Relaxed structures from a DFT study of Al in place of Hf paired with a vacancy of O at the 180° domain wall on (010) in polar orthorhombic (Pca21) Hf0.5Zr0.5O2

They can include metastable forms and reference structures, such as a clean host or a free molecule. Learned potentials proposed many of the starting structures, and made any amorphous part.

The defect with the wall at one place (AlHf35O143Zr36, charge +1), relaxed in r2SCAN+rVV10:
215
Lattice="5.0629 5.2509 0 -5.0629 5.2509 0 -0.0001 0.0004 45.5355" pbc="T T T"
O -1.277 4.09 0.013
O 3.786 4.09 0.013
O -3.819 6.31 0.017
O 1.244 6.31 0.017
Hf 0.029 2.556 1.204
Zr -2.451 5.344 1.234
Zr 2.612 5.344 1.234
Hf 0.029 7.807 1.204
O 1.757 1.962 2.232
O 1.757 7.213 2.232
O -0.773 0.822 2.277
O -0.773 6.073 2.277
O -0.85 3.482 2.787
O -3.384 4.552 2.839
O 1.679 4.552 2.84
O -0.85 8.733 2.787
Zr -2.562 2.807 3.876
Zr 2.501 2.807 3.876
Hf -0.032 5.144 3.899
Hf -0.032 10.395 3.899
O -1.273 1.471 4.897
O -3.82 6.49 4.895
O 1.243 6.49 4.895
O -1.273 6.722 4.897
O -1.268 4.087 5.25
O 3.795 4.087 5.25
O 1.247 3.872 5.25
O 1.247 9.123 5.25
Hf -0.018 2.511 6.245
Zr -2.547 5.449 6.25
Zr 2.516 5.449 6.25
Hf -0.018 7.762 6.245
O 1.788 1.986 7.244
O 1.788 7.237 7.244
O -0.735 0.778 7.271
O -0.735 6.029 7.271
O -0.725 3.401 7.93
O -0.725 8.651 7.93
O -3.268 4.617 7.956
O 1.795 4.617 7.956
Zr -2.541 2.83 8.926
Zr 2.522 2.829 8.926
Hf -0.011 5.141 8.935
Hf -0.011 10.392 8.935
O -1.27 1.471 9.954
O -3.819 6.505 9.952
O 1.244 6.505 9.952
O -1.27 6.722 9.955
O 1.258 3.869 10.304
O -1.26 4.111 10.301
O 3.803 4.111 10.301
O 1.258 9.119 10.304
Hf -0.028 2.533 11.284
Zr -2.557 5.446 11.3
Zr 2.506 5.446 11.3
Hf -0.028 7.785 11.284
O 1.66 1.923 12.376
O -0.873 6.144 12.429
O 4.19 6.143 12.429
O 1.66 7.174 12.376
O -0.758 3.474 12.917
O -0.758 8.725 12.918
O -3.296 4.592 12.956
O 1.768 4.592 12.956
Zr -2.435 2.749 13.941
Zr 2.627 2.748 13.941
Hf -5.005 5.214 13.968
Hf 0.058 5.214 13.966
O -1.289 1.514 15.216
O 1.286 3.727 15.192
O -1.233 4.216 15.216
O 3.828 4.215 15.219
O -3.839 6.427 15.227
O 1.224 6.427 15.225
O -1.289 6.769 15.217
O 1.284 8.978 15.189
Hf -0.047 2.731 16.389
Zr -2.609 5.194 16.408
Zr 2.452 5.198 16.406
Hf -0.046 7.984 16.387
O -1.758 3.349 17.451
O -4.287 4.474 17.497
O 0.775 4.471 17.494
O -1.739 8.618 17.471
O 0.799 1.828 18.005
O -1.724 6.007 18.046
O 0.808 7.079 17.997
O 3.33 6.001 18.058
Hf -0.025 0.144 19.076
Hf -0.008 5.412 19.07
Zr -2.551 7.76 19.056
Zr 2.512 7.756 19.057
O 1.251 3.835 20.129
O -1.276 4.084 20.102
O 1.231 9.073 20.132
O 3.777 4.093 20.171
O -3.861 6.448 20.438
O -1.32 1.46 20.473
O 1.205 6.45 20.451
O -1.312 6.729 20.455
Hf -0.019 2.79 21.415
Zr -2.559 5.128 21.424
Zr 2.495 5.144 21.472
Hf -0.019 8.043 21.456
O -1.726 3.392 22.487
O 0.782 4.455 22.544
O -4.25 4.47 22.575
O -1.667 8.697 22.639
O 0.665 1.832 23.075
O -1.798 6.01 23.077
O 0.75 7.122 23.084
O 3.214 5.972 23.209
Zr 2.372 2.478 24.078
Hf 4.937 5.325 24.14
Hf -0.095 5.413 24.099
Zr 2.486 7.827 24.086
O 1.219 3.838 25.222
O -1.329 4.214 25.255
O -3.89 6.332 25.344
O 1.234 9.028 25.257
O 1.164 6.431 25.429
O -1.351 6.854 25.419
O -1.332 1.633 25.504
O 3.834 4.19 25.669
Hf 0.043 2.784 26.526
Hf 0.085 7.896 26.515
Zr -2.657 5.26 26.625
Zr 2.497 5.421 26.633
O 1.394 1.71 27.649
O -1.371 3.672 27.785
O 1.284 4.257 27.835
O 0.834 9.561 27.762
O -1.205 6.446 27.933
O 1.348 6.923 27.85
O 3.821 6.085 28.112
Hf -0.024 5.231 29.134
Al -0.043 10.395 29.131
Zr 2.666 7.677 29.238
Zr -2.649 7.6 29.257
O 3.833 3.991 29.946
O -3.913 6.14 30.14
O 1.225 3.583 30.329
O -1.255 4.059 30.277
O 1.337 8.783 30.322
O 1.186 6.239 30.406
O -1.385 6.576 30.545
O 3.707 6.634 30.671
Zr 2.532 5.008 31.542
Hf -0.038 7.89 31.534
Zr -2.675 5.034 31.565
Hf -0.124 2.742 31.662
O -1.821 8.502 32.465
O 0.604 9.692 32.522
O -1.844 3.317 32.616
O 0.726 4.45 32.603
O 0.794 1.734 33.111
O -1.802 5.888 33.218
O 3.243 5.883 33.241
O 0.728 7.055 33.179
Hf -0.031 0.073 34.248
Zr -2.534 7.646 34.218
Hf -0.029 5.335 34.251
Zr 2.498 7.633 34.276
O 1.219 3.749 35.21
O -1.296 3.973 35.233
O 3.762 3.96 35.196
O 1.211 9.019 35.204
O -1.274 1.329 35.599
O -3.826 6.403 35.557
O 1.228 6.394 35.596
O -1.286 6.6 35.59
Hf -0.024 2.722 36.594
Zr -2.564 5.031 36.603
Zr 2.502 5.011 36.605
Hf -0.03 7.97 36.599
O -1.849 3.235 37.563
O 0.681 4.46 37.591
O -1.842 8.485 37.562
O 0.67 9.718 37.579
O 0.692 1.827 38.254
O -1.833 5.866 38.284
O 3.223 5.864 38.285
O 0.681 7.086 38.262
Hf -0.025 0.095 39.286
Hf -0.022 5.345 39.289
Zr -2.556 7.655 39.286
Zr 2.506 7.656 39.282
O 1.225 3.769 40.271
O -1.29 3.982 40.27
O 3.772 3.981 40.269
O 1.224 9.023 40.267
O -1.278 1.362 40.627
O -3.826 6.388 40.625
O 1.236 6.388 40.629
O -1.279 6.613 40.63
Hf -0.009 2.712 41.633
Hf -0.008 7.964 41.632
Zr -2.542 5.048 41.655
Zr 2.522 5.048 41.655
O -1.731 3.296 42.676
O 0.798 4.383 42.727
O -1.73 8.547 42.676
O 0.797 9.634 42.725
O 0.736 1.787 43.25
O -1.795 5.889 43.294
O 3.269 5.89 43.293
O 0.735 7.039 43.251
Hf -0.062 5.3 44.328
Hf 5.001 5.3 44.328
Zr -2.642 7.76 44.301
Zr 2.421 7.76 44.302
O -1.268 1.542 45.507
O 1.231 3.763 45.502
O -1.268 6.793 45.507
O 1.23 9.014 45.501

The defect with the wall at one place (AlHf35O143Zr36, charge +1), relaxed in r2SCAN+rVV10:
215
Lattice="5.0629 5.2509 0 -5.0629 5.2509 0 -0.0001 0.0004 45.5355" pbc="T T T"
O -1.339 1.544 -0.003
O 1.228 3.758 0.024
O -3.885 6.307 0.033
O 1.177 6.308 0.032
O -1.338 6.795 -0.003
O 1.227 9.008 0.021
O -1.282 4.093 0.051
O 3.782 4.093 0.054
Hf -0.012 2.54 1.206
Zr -2.505 5.335 1.224
Zr 2.557 5.337 1.224
Hf -0.011 7.792 1.204
O 1.719 1.943 2.26
O -0.808 6.044 2.296
O 4.256 6.042 2.297
O 1.717 7.193 2.258
O -0.844 3.438 2.835
O -0.844 8.69 2.839
O -3.379 4.543 2.88
O 1.687 4.547 2.885
Zr -2.58 2.78 3.881
Zr 2.487 2.784 3.879
Hf -0.049 5.124 3.899
Hf -0.051 10.365 3.9
O -1.3 1.432 4.929
O -3.845 6.466 4.928
O 1.212 6.469 4.932
O -1.298 6.699 4.928
O 1.244 3.842 5.288
O -1.272 4.057 5.28
O 3.794 4.059 5.303
O 1.241 9.092 5.279
Hf -0.026 2.47 6.236
Zr -2.557 5.419 6.247
Zr 2.498 5.417 6.262
Hf -0.035 7.738 6.266
O 1.77 1.951 7.294
O -0.736 5.993 7.283
O 4.317 6.001 7.321
O 1.775 7.208 7.27
O -0.718 3.366 7.946
O -3.285 4.593 7.964
O 1.824 4.587 8.005
O -0.725 8.601 8.028
Zr -2.507 2.814 8.903
Hf -0.024 5.084 8.935
Zr 2.496 2.776 8.963
Hf -0.014 10.348 8.964
O -1.278 1.425 9.996
O -3.83 6.436 10.018
O 1.236 6.476 9.954
O -1.279 6.633 9.951
O 1.24 3.827 10.318
O -1.273 4.096 10.319
O 1.294 9.08 10.283
O 3.84 4.009 10.512
Hf 0.062 7.666 11.151
Hf -0.062 2.506 11.336
Zr -2.611 5.394 11.391
Zr 2.531 5.442 11.369
O 1.696 1.956 12.34
O 1.695 7.175 12.339
O 4.24 6.056 12.477
O -0.901 6.35 12.492
O -0.963 3.6 12.851
O 1.668 4.515 12.938
O -3.713 4.528 12.951
Al 0.005 0.131 13.957
Zr 2.405 2.767 14.047
Zr -2.614 2.88 14.025
Hf -0.038 5.191 13.988
O 3.88 4.209 14.776
O 1.152 1.211 14.914
O -1.327 1.605 15.035
O 1.24 6.477 14.964
O -1.312 6.797 15.038
O -1.247 4.178 15.303
O 1.273 3.864 15.361
O 1.314 9.101 15.463
Zr 2.605 5.434 16.299
Hf -0.048 2.533 16.365
Zr -2.591 5.444 16.374
Hf 0.045 7.729 16.361
O -0.702 0.744 17.302
O 1.757 1.964 17.294
O 1.796 7.159 17.337
O -0.749 6.017 17.358
O -0.831 8.711 17.87
O -0.785 3.393 18.006
O 1.758 4.593 17.983
O -3.298 4.584 18.06
Zr 2.479 2.83 19.008
Hf -0.033 5.129 19.03
Hf -0.038 10.381 19.042
Zr -2.576 2.815 19.055
O -1.279 1.439 19.988
O -3.833 6.504 19.988
O 1.233 6.494 20.006
O -1.283 6.71 19.985
O 3.763 4.061 20.341
O 1.221 3.874 20.369
O -1.3 4.066 20.385
O 1.202 9.128 20.388
Hf -0.037 2.498 21.381
Zr 2.498 5.438 21.393
Zr -2.571 5.45 21.388
Hf -0.046 7.738 21.384
O 1.778 1.985 22.346
O 1.78 7.229 22.348
O -0.748 6.004 22.375
O 4.324 6.002 22.366
O -0.76 8.642 23.038
O -0.746 3.38 23.051
O -3.291 4.603 23.071
O 1.766 4.602 23.07
Zr -2.572 2.812 24.071
Zr 2.488 2.813 24.074
Hf -0.044 5.123 24.079
Hf -0.041 10.375 24.076
O -1.289 1.449 25.058
O -3.838 6.488 25.059
O 1.225 6.487 25.059
O -1.29 6.702 25.059
O 1.212 3.857 25.419
O -1.304 4.083 25.417
O 3.759 4.083 25.413
O 1.211 9.108 25.415
Hf -0.06 2.509 26.427
Zr -2.588 5.425 26.447
Zr 2.476 5.424 26.447
Hf -0.058 7.76 26.427
O 1.665 1.927 27.468
O -0.864 6.089 27.517
O 4.199 6.089 27.516
O 1.666 7.178 27.468
O -0.803 3.435 28.044
O -0.804 8.687 28.043
O -3.338 4.583 28.083
O 1.725 4.583 28.084
Zr -2.492 2.72 29.098
Zr 2.571 2.72 29.098
Hf -0.004 5.179 29.123
Hf -0.004 10.43 29.123
O -1.296 1.471 30.3
O 1.2 3.691 30.306
O -1.314 4.174 30.345
O 3.749 4.173 30.345
O -3.85 6.393 30.337
O 1.212 6.393 30.338
O -1.296 6.723 30.3
O 1.2 8.942 30.305
Hf -0.098 2.681 31.54
Hf -0.098 7.932 31.539
Zr -2.676 5.145 31.568
Zr 2.387 5.145 31.568
O -1.821 3.283 32.568
O 0.708 4.419 32.611
O -1.821 8.534 32.568
O 0.708 9.67 32.611
O 0.789 1.759 33.119
O 0.789 7.01 33.119
O -1.741 5.945 33.171
O 3.322 5.945 33.171
Hf -0.033 0.1 34.234
Hf -0.033 5.351 34.234
Zr -2.566 7.689 34.214
Zr 2.497 7.689 34.214
O 1.208 3.773 35.236
O -1.309 4.009 35.233
O 3.754 4.009 35.233
O 1.208 9.024 35.235
O -1.311 1.376 35.585
O -3.859 6.409 35.584
O 1.204 6.409 35.584
O -1.311 6.627 35.585
Hf -0.047 2.736 36.585
Zr -2.58 5.05 36.591
Zr 2.483 5.05 36.591
Hf -0.047 7.987 36.585
O -1.849 3.263 37.584
O 0.673 4.471 37.612
O -1.849 8.515 37.585
O 0.672 9.722 37.611
O 0.666 1.848 38.269
O -1.855 5.886 38.295
O 3.208 5.886 38.295
O 0.666 7.099 38.269
Hf -0.051 0.11 39.278
Hf -0.051 5.361 39.278
Zr -2.584 7.674 39.27
Zr 2.479 7.674 39.27
O 1.208 3.781 40.299
O -1.307 4 40.296
O 3.755 4 40.297
O 1.208 9.032 40.298
O -1.319 1.386 40.646
O -3.865 6.392 40.643
O 1.198 6.392 40.642
O -1.319 6.637 40.646
Hf -0.034 2.721 41.63
Zr -2.567 5.061 41.649
Zr 2.495 5.061 41.649
Hf -0.034 7.972 41.63
O -1.721 3.331 42.72
O -1.72 8.582 42.721
O 0.811 4.363 42.776
O 0.811 9.614 42.776
O 0.702 1.781 43.261
O -1.825 5.913 43.304
O 3.238 5.912 43.304
O 0.703 7.032 43.259
Zr 2.372 2.516 44.289
Hf -0.113 5.299 44.32
Hf 4.951 5.299 44.32
Zr 2.373 7.767 44.288

The defect with the wall at one place (AlHf35O143Zr36, charge +1), relaxed in r2SCAN+rVV10:
215
Lattice="5.0629 5.2509 0 -5.0629 5.2509 0 -0.0001 0.0004 45.5355" pbc="T T T"
O -1.249 4.116 0.006
O 3.814 4.116 0.006
O -3.805 6.336 0.007
O 1.258 6.336 0.007
Hf 0.05 2.569 1.198
Zr -2.443 5.359 1.222
Zr 2.62 5.359 1.222
Hf 0.05 7.82 1.198
O 1.774 1.965 2.235
O 1.774 7.216 2.235
O -0.753 0.821 2.274
O -0.753 6.072 2.274
O -0.822 3.475 2.798
O -3.354 4.559 2.847
O 1.708 4.559 2.847
O -0.822 8.726 2.798
Zr -2.542 2.808 3.877
Zr 2.521 2.808 3.877
Hf -0.014 5.143 3.894
Hf -0.014 10.394 3.894
O -1.259 1.465 4.906
O -3.805 6.489 4.903
O 1.258 6.488 4.903
O -1.259 6.716 4.906
O 1.268 3.869 5.261
O -1.247 4.082 5.26
O 3.816 4.083 5.26
O 1.268 9.12 5.261
Hf 0 2.503 6.248
Hf 0 7.754 6.248
Zr -2.53 5.443 6.254
Zr 2.533 5.443 6.254
O 1.813 7.233 7.25
O -0.708 0.762 7.277
O 1.813 1.983 7.25
O -0.707 6.012 7.276
O -0.705 3.381 7.952
O -3.246 4.612 7.979
O 1.817 4.612 7.98
O -0.706 8.633 7.952
Zr -2.535 2.822 8.939
Zr 2.527 2.822 8.939
Hf -0.005 5.119 8.947
Hf -0.005 10.37 8.947
O -3.813 6.506 9.949
O 1.249 6.507 9.948
O -1.267 6.687 9.949
O -1.268 1.436 9.951
O 1.265 3.878 10.339
O -1.251 4.064 10.337
O 3.813 4.064 10.337
O 1.265 9.128 10.337
Hf -0.007 2.493 11.293
Zr -2.538 5.443 11.298
Zr 2.526 5.445 11.298
Hf -0.007 7.743 11.29
O -0.708 0.757 12.332
O 1.814 1.979 12.303
O -0.707 6.008 12.329
O 1.809 7.228 12.304
O -0.687 3.369 13.015
O -3.233 4.61 13.036
O 1.835 4.616 13.044
O -0.696 8.624 13.013
Zr -2.525 2.812 13.986
Zr 2.539 2.82 13.981
Hf 0.006 5.12 13.993
Hf 0.003 10.358 13.992
O -1.263 1.425 15.021
O -3.809 6.497 15.005
O 1.249 6.497 15.02
O -1.259 6.695 15.007
O 1.281 3.866 15.395
O -1.237 4.066 15.383
O 3.83 4.068 15.411
O 1.274 9.107 15.375
Hf 0.01 2.485 16.325
Zr -2.532 5.434 16.335
Zr 2.524 5.428 16.364
Hf -0.011 7.751 16.354
O 1.789 1.958 17.383
O -0.75 6.035 17.409
O 1.761 7.193 17.384
O -0.758 0.804 17.461
O -0.668 3.409 18.016
O -3.276 4.578 18.016
O 1.865 4.604 18.113
O -0.712 8.62 18.109
Zr -2.418 2.8 18.963
Hf 0.035 5.15 19.035
Zr 2.553 2.747 19.061
Hf 0.029 10.344 19.052
O -3.779 6.395 20.087
O -1.241 1.47 20.186
O 1.274 6.468 20.156
O -1.222 6.718 20.162
O -1.235 4.167 20.332
O 1.363 9.011 20.301
O 1.278 3.787 20.391
O 3.897 4.092 20.628
Hf -0.032 2.566 21.445
Hf 0.129 7.777 21.378
Zr -2.622 5.308 21.505
Zr 2.517 5.405 21.489
O 1.543 1.76 22.473
O 1.51 6.941 22.646
O -4.095 4.332 22.71
O -1.173 3.687 22.779
O 4.026 6.213 22.837
O -1.063 6.488 22.782
O 1.59 4.329 22.941
Al -5.037 5.224 23.989
Hf 0.058 5.228 24.039
Zr -2.357 2.525 24.13
Zr -2.593 7.719 24.13
O 3.9 4.099 24.839
O -3.831 6.194 24.98
O -1.204 4.155 25.222
O 1.275 3.604 25.294
O 1.247 6.293 25.283
O 1.417 8.826 25.262
O -1.328 6.685 25.42
O -1.287 1.465 25.503
Zr 2.589 5.081 26.439
Hf 0.01 7.955 26.445
Zr -2.638 5.14 26.463
Hf -0.109 2.811 26.603
O -1.755 8.593 27.382
O 0.657 9.771 27.428
O -1.804 3.41 27.545
O 0.79 4.52 27.528
O 0.867 1.795 28.007
O -1.733 5.979 28.11
O 3.324 5.99 28.11
O 0.788 7.122 28.085
Zr -2.487 7.722 29.129
Hf 0.016 0.141 29.157
Hf 0.013 5.404 29.164
Zr 2.537 7.707 29.194
O 1.257 3.811 30.132
O 3.799 4.038 30.109
O 1.247 9.084 30.122
O -1.258 4.048 30.154
O -1.234 1.397 30.506
O -3.785 6.468 30.467
O 1.269 6.458 30.509
O -1.247 6.673 30.502
Hf 0.013 2.787 31.517
Zr -2.528 5.098 31.524
Zr 2.538 5.074 31.526
Hf 0.007 8.037 31.524
O -1.819 3.293 32.48
O -4.36 4.535 32.497
O 0.714 4.526 32.51
O -1.81 8.544 32.478
O 0.731 1.889 33.179
O -1.794 5.926 33.209
O 3.262 5.923 33.21
O 0.718 7.147 33.187
Hf 0.018 0.158 34.217
Hf 0.02 5.408 34.22
Zr -2.513 7.708 34.215
Zr 2.55 7.71 34.21
O 1.265 3.835 35.182
O -1.251 4.025 35.18
O 3.812 4.024 35.179
O 1.264 9.089 35.178
O -1.239 1.396 35.565
O -3.786 6.465 35.564
O 1.277 6.464 35.567
O -1.24 6.647 35.568
Hf 0.017 2.782 36.564
Zr -2.516 5.08 36.571
Zr 2.547 5.08 36.571
Hf 0.018 8.033 36.563
O -1.804 3.29 37.537
O -1.803 8.542 37.537
O -4.345 4.519 37.564
O 0.719 4.518 37.566
O 0.717 1.889 38.239
O 0.716 7.141 38.24
O -1.804 5.918 38.266
O 3.26 5.919 38.265
Hf 0.009 0.147 39.262
Hf 0.008 5.398 39.262
Zr -2.524 7.709 39.255
Zr 2.538 7.709 39.256
O 1.258 3.819 40.258
O -1.257 4.033 40.256
O 3.806 4.033 40.256
O 1.258 9.07 40.258
O -1.252 1.414 40.613
O -3.798 6.435 40.61
O 1.265 6.435 40.61
O -1.252 6.665 40.613
Hf 0.022 2.758 41.616
Zr -2.512 5.094 41.634
Zr 2.551 5.094 41.634
Hf 0.022 8.009 41.616
O -1.694 3.346 42.672
O -4.227 4.421 42.722
O 0.836 4.421 42.723
O -1.694 8.597 42.672
O 0.758 1.827 43.24
O 0.758 7.079 43.24
O -1.768 5.938 43.279
O 3.295 5.938 43.279
Hf -0.047 0.081 44.312
Zr 2.445 2.543 44.287
Hf -0.047 5.332 44.312
Zr 2.445 7.794 44.286
O -1.259 1.567 45.508
O 1.261 3.786 45.515
O -1.259 6.818 45.508
O 1.261 9.037 45.515
